Relaxed structures from a DFT study of interstitial H in amorphous In-Ga-Zn oxide (In:Ga:Zn = 1:4:1)

They can include metastable forms and reference structures, such as a clean host or a free molecule. Learned potentials proposed many of the starting structures, and made any amorphous part.

A periodic cell (Ga48HIn12O102Zn12, charge -1), relaxed in r2SCAN:
175
Lattice="12.8 0 0 0 12.8 0 0 0 12.8" pbc="T T T"
O 8.623 12.76 0.035
O 2.682 2.828 0.139
O 5.619 12.727 0.117
O 7.437 4.622 0.158
O 2.659 5.921 0.336
O 11.084 10.735 0.317
H 4.122 3.674 0.435
O 12.721 3.848 0.449
Zn 12.064 5.686 0.44
O 8.515 9.82 0.379
Ga 5.59 1.704 0.45
O 4.943 4.23 0.478
Ga 1.857 10.714 0.482
O 11.857 1.211 0.633
O 9.604 2.994 0.611
In 7.087 11.341 0.61
Zn 1.724 7.602 0.872
Ga 2.718 1.065 1.037
Zn 1.701 4.269 1.065
Zn 8.8 1.362 1.28
O 10.32 5.61 1.252
Ga 4.369 8.897 1.327
O 10.816 8.383 1.408
O 7.882 6.887 1.532
O 6.916 2.208 1.635
O 2.602 9.264 1.616
O 2.82 12.047 1.572
Ga 9.869 10.018 1.675
O 4.317 1.635 1.838
O 0.355 6.606 1.837
O 5.8 10.005 1.799
Ga 7.029 4.112 1.927
In 4.138 5.606 1.877
Ga 10.074 4.006 2.074
Ga 9.599 7.156 2.13
O 4.967 7.408 2.217
O 1.51 1.791 2.317
Ga 12.494 1.797 2.275
O 0.471 11.216 2.436
Zn 6.821 8.114 2.537
O 7.178 12.128 2.611
O 2.612 4.421 2.887
O 11.494 3.234 3.023
O 8.786 8.904 2.982
O 10.102 11.357 2.97
O 9.346 1.249 3.133
O 8.508 4.148 3.06
O 5.663 4.637 3.063
In 5.703 0.965 3.238
Ga 2.086 11.656 3.213
Ga 12.362 7.075 3.387
Ga 11.857 11.521 3.533
Ga 6.109 10.702 3.611
O 12.089 0.647 3.713
O 10.538 6.668 3.741
Ga 8.521 12.501 3.937
In 2.603 2.463 4.048
O 0.087 8.725 3.982
O 6.184 8.921 4.232
O 4.96 12.032 4.159
O 2.788 10.359 4.344
Zn 2.22 5.625 4.415
O 3.038 7.391 4.396
Ga 10.623 1.384 4.481
Zn 8.259 2.9 4.514
Zn 12.318 4.168 4.507
Ga 1.884 8.803 4.548
O 2.208 0.204 4.602
O 4.644 2.355 4.61
O 7.247 1.187 4.658
O 0.306 5.936 4.712
Ga 8.782 9.436 4.745
Ga 5.201 4.259 4.833
O 7.689 10.984 4.861
O 0.905 2.962 5.14
O 12.562 11.231 5.241
O 10.476 9.844 5.302
In 4.907 7.793 5.353
O 9.733 0.035 5.501
O 10.054 2.775 5.488
Ga 9.908 6.718 5.481
O 3.446 4.532 5.584
O 5.853 5.947 5.604
O 8.447 7.812 5.684
O 6.755 3.581 5.799
Ga 12.178 9.285 5.751
In 3.736 11.652 5.846
Ga 0.881 12.564 5.869
O 9.102 5.193 6.152
O 1.127 8.792 6.293
In 6.014 1.605 6.353
O 11.362 7.454 6.375
Ga 7.271 5.231 6.549
O 5.302 10.376 6.467
O 11.919 4.453 6.564
Ga 12.648 6.181 6.835
Zn 10.355 11.105 6.822
O 0.05 0.953 6.943
Ga 0.274 2.802 6.905
Ga 7.019 11.082 6.86
O 4.335 0.525 7.013
O 1.945 11.525 7.013
Ga 10.09 3.765 7.086
O 3.819 8.302 7.095
O 7.328 0.063 7.187
Ga 9.059 0.724 7.158
O 1.674 6.246 7.191
O 8.584 10.076 7.166
Ga 2.9 4.817 7.326
Ga 8.042 8.359 7.467
O 6.328 7.835 7.723
Ga 2.119 8.004 7.651
O 11.947 10.01 7.721
O 8.758 2.437 7.845
O 1.7 3.475 7.911
Ga 5.142 9.274 8.079
O 10.251 12.545 8.137
O 11.631 2.624 8.325
Ga 0.895 10.68 8.267
O 5.856 2.241 8.441
O 7.307 5.344 8.388
O 4.001 5.299 8.639
O 9.188 7.545 8.635
O 6.484 10.491 8.647
O 10.155 4.832 8.665
O 12.43 6.964 8.701
Ga 4.469 1.012 8.779
In 11.038 8.466 8.823
Zn 5.623 6.272 8.898
In 11.914 0.62 9.032
O 1.74 9.223 9.01
Ga 7.496 2.252 9.279
Ga 8.794 5.86 9.365
O 0.569 12.013 9.47
O 2.986 1.734 9.615
Ga 11.416 3.934 9.605
Ga 1.618 3.23 9.777
O 4.611 8.674 9.761
O 7.811 0.577 10.027
Ga 6.792 11.701 9.957
O 5.04 12.52 9.952
O 0.263 4.588 10.062
Ga 0.413 6.426 10.28
O 2.172 6.908 10.364
O 8.537 11.025 10.494
O 0.462 1.93 10.673
O 7.72 3.424 10.674
O 10.505 8.987 10.783
Zn 1.584 0.027 10.886
In 3.378 5.281 10.861
O 5.483 5.676 10.858
In 2.76 8.867 10.897
O 10.979 0.19 11.017
O 10.704 3.251 11.126
Ga 9.18 12.665 11.09
O 9.077 5.738 11.169
O 7.454 8.145 11.203
Ga 5.755 8.86 11.205
Ga 3.464 2.355 11.333
Ga 8.808 9.451 11.371
O 5.333 2.439 11.549
O 6.044 10.686 11.506
Ga 6.174 4.162 11.621
O 12.225 6.853 11.732
O 3.079 10.766 11.734
Ga 4.466 11.969 11.663
Ga 9.087 3.974 11.905
O 3.159 0.58 11.982
Ga 12.133 2.542 12.109
Zn 7.851 6.634 12.444
O 4.428 8.346 12.357
In 11.831 8.832 12.414
O 1.091 9.086 12.37
O 0.764 12.002 12.441
Ga 11.798 12.304 12.601

A periodic cell (Ga48HIn12O102Zn12, charge -1), relaxed in HSE06:
175
Lattice="12.8 0 0 0 12.8 0 0 0 12.8" pbc="T T T"
O 8.596 12.776 0.025
O 2.698 2.814 0.141
O 5.604 12.716 0.117
O 7.434 4.619 0.156
O 11.083 10.746 0.321
H 4.133 3.667 0.432
O 12.737 3.87 0.439
O 2.667 5.929 0.367
O 8.512 9.856 0.387
Ga 5.585 1.687 0.458
O 4.946 4.224 0.484
Zn 12.066 5.705 0.454
Ga 1.879 10.709 0.455
O 11.88 1.217 0.621
O 9.596 3.001 0.605
In 7.076 11.352 0.618
Zn 1.726 7.608 0.877
Ga 2.717 1.061 1.04
Zn 1.722 4.269 1.051
Zn 8.781 1.374 1.276
O 10.326 5.615 1.269
Ga 4.378 8.892 1.317
O 10.798 8.397 1.392
O 7.895 6.903 1.522
O 6.9 2.206 1.635
O 2.617 9.276 1.594
O 2.787 12.048 1.571
Ga 9.867 10.027 1.678
O 4.318 1.61 1.843
O 0.34 6.644 1.843
O 5.803 10.001 1.802
Ga 7.021 4.103 1.92
In 4.145 5.6 1.872
Ga 10.07 4.008 2.067
Ga 9.603 7.166 2.131
O 4.964 7.401 2.204
O 1.506 1.791 2.318
Ga 12.491 1.788 2.276
Zn 6.819 8.113 2.538
O 0.447 11.214 2.47
O 7.157 12.133 2.615
O 2.627 4.417 2.892
O 11.493 3.231 3.009
O 8.501 4.134 3.044
O 8.785 8.904 2.988
O 10.094 11.347 2.989
O 9.326 1.239 3.13
O 5.664 4.639 3.061
Ga 2.065 11.655 3.213
In 5.684 0.957 3.252
Ga 12.364 7.072 3.407
Ga 6.099 10.695 3.613
Ga 11.842 11.524 3.562
O 12.067 0.652 3.711
O 10.537 6.686 3.743
Ga 8.502 12.498 3.936
In 2.594 2.464 4.04
O 0.09 8.714 4.009
O 6.155 8.918 4.234
O 4.956 12.025 4.164
O 2.776 10.37 4.347
Zn 2.218 5.626 4.407
O 3.027 7.4 4.4
Ga 10.599 1.38 4.471
Zn 8.251 2.899 4.507
Zn 12.323 4.147 4.51
O 2.194 0.199 4.601
O 4.623 2.363 4.605
Ga 1.882 8.815 4.56
O 7.224 1.193 4.654
O 0.302 5.915 4.704
Ga 8.787 9.44 4.745
Ga 5.195 4.262 4.828
O 7.68 10.975 4.851
O 0.92 2.961 5.15
In 4.894 7.774 5.336
O 10.479 9.826 5.316
O 12.536 11.24 5.273
O 9.712 0.042 5.492
O 10.053 2.779 5.476
Ga 9.913 6.727 5.48
O 3.456 4.559 5.59
O 5.863 5.952 5.595
O 8.457 7.818 5.692
O 6.743 3.583 5.794
Ga 12.178 9.27 5.767
In 3.734 11.659 5.846
Ga 0.884 12.557 5.877
O 9.108 5.198 6.145
O 1.137 8.815 6.304
In 6.01 1.609 6.35
O 11.379 7.436 6.367
Ga 7.277 5.231 6.533
O 5.291 10.394 6.484
O 11.926 4.438 6.579
Zn 10.359 11.089 6.827
O 0.07 0.953 6.949
Ga 0.288 2.795 6.914
Ga 12.639 6.167 6.863
Ga 7.01 11.087 6.86
O 4.339 0.532 7.008
O 1.951 11.52 7.014
Ga 10.088 3.764 7.073
O 3.842 8.284 7.087
O 7.325 0.066 7.167
Ga 9.054 0.716 7.152
O 1.663 6.257 7.199
O 8.571 10.081 7.153
Ga 2.892 4.828 7.321
Ga 8.056 8.364 7.471
Ga 2.138 8.011 7.636
O 11.948 9.987 7.745
O 8.769 2.428 7.838
O 6.35 7.841 7.754
O 1.704 3.485 7.916
Ga 5.155 9.271 8.074
O 10.258 12.545 8.116
O 11.65 2.603 8.339
Ga 0.902 10.669 8.266
O 5.869 2.233 8.431
O 7.325 5.35 8.368
O 3.995 5.321 8.623
O 9.212 7.548 8.63
O 6.488 10.502 8.644
O 10.157 4.809 8.66
O 12.414 6.956 8.72
Ga 4.475 1.017 8.773
Zn 5.639 6.253 8.89
In 11.05 8.467 8.868
In 11.908 0.604 9.018
O 1.754 9.214 9.004
Ga 7.506 2.243 9.271
Ga 8.811 5.86 9.345
O 0.569 12.018 9.451
O 3.011 1.763 9.617
Ga 11.419 3.916 9.602
Ga 1.621 3.243 9.781
O 4.611 8.705 9.759
O 5.047 12.531 9.948
O 7.824 0.57 10.01
Ga 6.798 11.703 9.955
O 0.255 4.59 10.056
Ga 0.413 6.422 10.294
O 2.17 6.902 10.393
O 8.541 11.027 10.499
O 0.487 1.944 10.69
O 7.714 3.401 10.678
In 3.381 5.266 10.814
O 5.472 5.642 10.844
O 10.505 8.995 10.806
Zn 1.56 0.038 10.888
In 2.767 8.859 10.892
O 10.976 0.18 11.01
O 10.715 3.253 11.131
O 9.062 5.72 11.15
Ga 9.178 12.663 11.094
O 7.456 8.163 11.222
Ga 5.76 8.879 11.197
Ga 3.474 2.333 11.342
Ga 8.808 9.465 11.389
O 6.052 10.699 11.5
O 5.332 2.434 11.569
Ga 6.173 4.15 11.628
Ga 4.467 11.968 11.647
O 12.225 6.87 11.737
O 3.089 10.758 11.718
Ga 9.082 3.963 11.891
O 3.151 0.567 11.98
Ga 12.153 2.56 12.112
O 4.439 8.36 12.345
Zn 7.859 6.63 12.439
In 11.838 8.845 12.426
O 1.092 9.088 12.36
O 0.759 11.98 12.429
Ga 11.801 12.307 12.594
